Relaxed crystal structures

PrErS3 (P21/m), relaxed in r2SCAN:
{"group": "P2_1/m", "cell": {"a": 11.049, "b": 3.968, "c": 21.551, "beta": 101.39}, "sites": [["Pr", "2e", 0.0895, 0.25, 0.3637], ["Pr", "2e", 0.2014, 0.25, 0.037], ["Pr", "2e", 0.3077, 0.25, 0.2334], ["Pr", "2e", 0.6961, 0.25, 0.2663], ["Er", "2e", 0.0305, 0.25, 0.8511], ["Er", "2e", 0.1805, 0.25, 0.5458], ["Er", "2e", 0.4467, 0.25, 0.9165], ["Er", "2e", 0.5225, 0.25, 0.5873], ["S", "2e", 0.0362, 0.25, 0.229], ["S", "2e", 0.1262, 0.25, 0.6627], ["S", "2e", 0.2545, 0.25, 0.8238], ["S", "2e", 0.3642, 0.25, 0.4645], ["S", "2e", 0.4539, 0.25, 0.1344], ["S", "2e", 0.4949, 0.25, 0.7194], ["S", "2e", 0.643, 0.25, 0.014], ["S", "2e", 0.6576, 0.25, 0.4016], ["S", "2e", 0.748, 0.25, 0.6729], ["S", "2e", 0.7961, 0.25, 0.8649], ["S", "2e", 0.915, 0.25, 0.5364], ["S", "2e", 0.9418, 0.25, 0.0558]]}

PrScS3 (Pnma), relaxed in r2SCAN:
{"group": "Pnma", "cell": {"a": 7.184, "b": 9.61, "c": 6.535}, "sites": [["Pr", "4c", 0.0957, 0.25, 0.9648], ["Sc", "4b", 0, 0, 0.5], ["S", "4c", 0.4657, 0.25, 0.1235], ["S", "8d", 0.3117, 0.0604, 0.6801]]}

PrCoO3 (R-3c), relaxed in r2SCAN:
{"group": "R-3c", "cell": {"a": 5.414, "c": 12.808}, "sites": [["Pr", "6a", 0, 0, 0.25], ["Co", "6b", 0, 0, 0], ["O", "18e", 0.4398, 0, 0.25]]}

PrWN3 (Pnma), relaxed in r2SCAN:
{"group": "Pnma", "cell": {"a": 5.609, "b": 7.914, "c": 5.647}, "sites": [["Pr", "4c", 0.0194, 0.25, 0.996], ["W", "4b", 0, 0, 0.5], ["N", "4c", 0.495, 0.25, 0.0643], ["N", "8d", 0.2716, 0.0339, 0.7313]]}

PrAlO3 (Imma), relaxed in r2SCAN:
{"group": "Imma", "cell": {"a": 5.324, "b": 7.532, "c": 5.362}, "sites": [["Pr", "4e", 0, 0.25, 0.9976], ["Al", "4b", 0, 0, 0.5], ["O", "4e", 0, 0.25, 0.4505], ["O", "8g", 0.25, 0.0259, 0.75]]}

PrWN3 (R3c), relaxed in r2SCAN:
{"group": "R3c", "cell": {"a": 5.666, "c": 13.836}, "sites": [["Pr", "6a", 0, 0, 0], ["W", "6a", 0, 0, 0.2477], ["N", "18b", 0.0003, 0.4436, 0.0184]]}

PrAlO3 (I4/mcm), relaxed in r2SCAN:
{"group": "I4/mcm", "cell": {"a": 5.321, "c": 7.584}, "sites": [["Pr", "4b", 0, 0.5, 0.25], ["Al", "4c", 0, 0, 0], ["O", "4a", 0, 0, 0.25], ["O", "8h", 0.2838, 0.7838, 0]]}

PrAlO3 (Pbcm), relaxed in r2SCAN:
{"group": "Pbcm", "cell": {"a": 4.747, "b": 10.057, "c": 5.228}, "sites": [["Pr", "4d", 0.918, 0.3899, 0.25], ["Al", "4d", 0.4798, 0.1476, 0.25], ["O", "4d", 0.1113, 0.1441, 0.25], ["O", "4d", 0.6265, -0.0106, 0.25], ["O", "4c", 0.6111, 0.25, 0]]}

PrAlO3 (P21/c), no spin, relaxed in r2SCAN:
{"group": "P2_1/c", "cell": {"a": 5.226, "b": 9.362, "c": 5.663, "beta": 102.59}, "sites": [["Pr", "4e", 0.9409, 0.3873, 0.2323], ["Al", "4e", 0.5059, 0.1524, 0.2284], ["O", "4e", 0.1651, 0.1347, 0.1528], ["O", "4e", 0.7071, 1.0088, 0.3463], ["O", "4e", 0.619, 0.2242, 0.9741]]}
